Relaxed crystal structures

PbNiO3 (Pnma), relaxed in r2SCAN:
{"group": "Pnma", "cell": {"a": 5.433, "b": 7.831, "c": 5.25}, "sites": [["Pb", "4c", 0.0594, 0.25, 0.4748], ["Ni", "4a", 0, 0, 0], ["O", "4c", 0.4404, 0.25, 0.6249], ["O", "8d", 0.1981, 0.568, 0.6952]]}
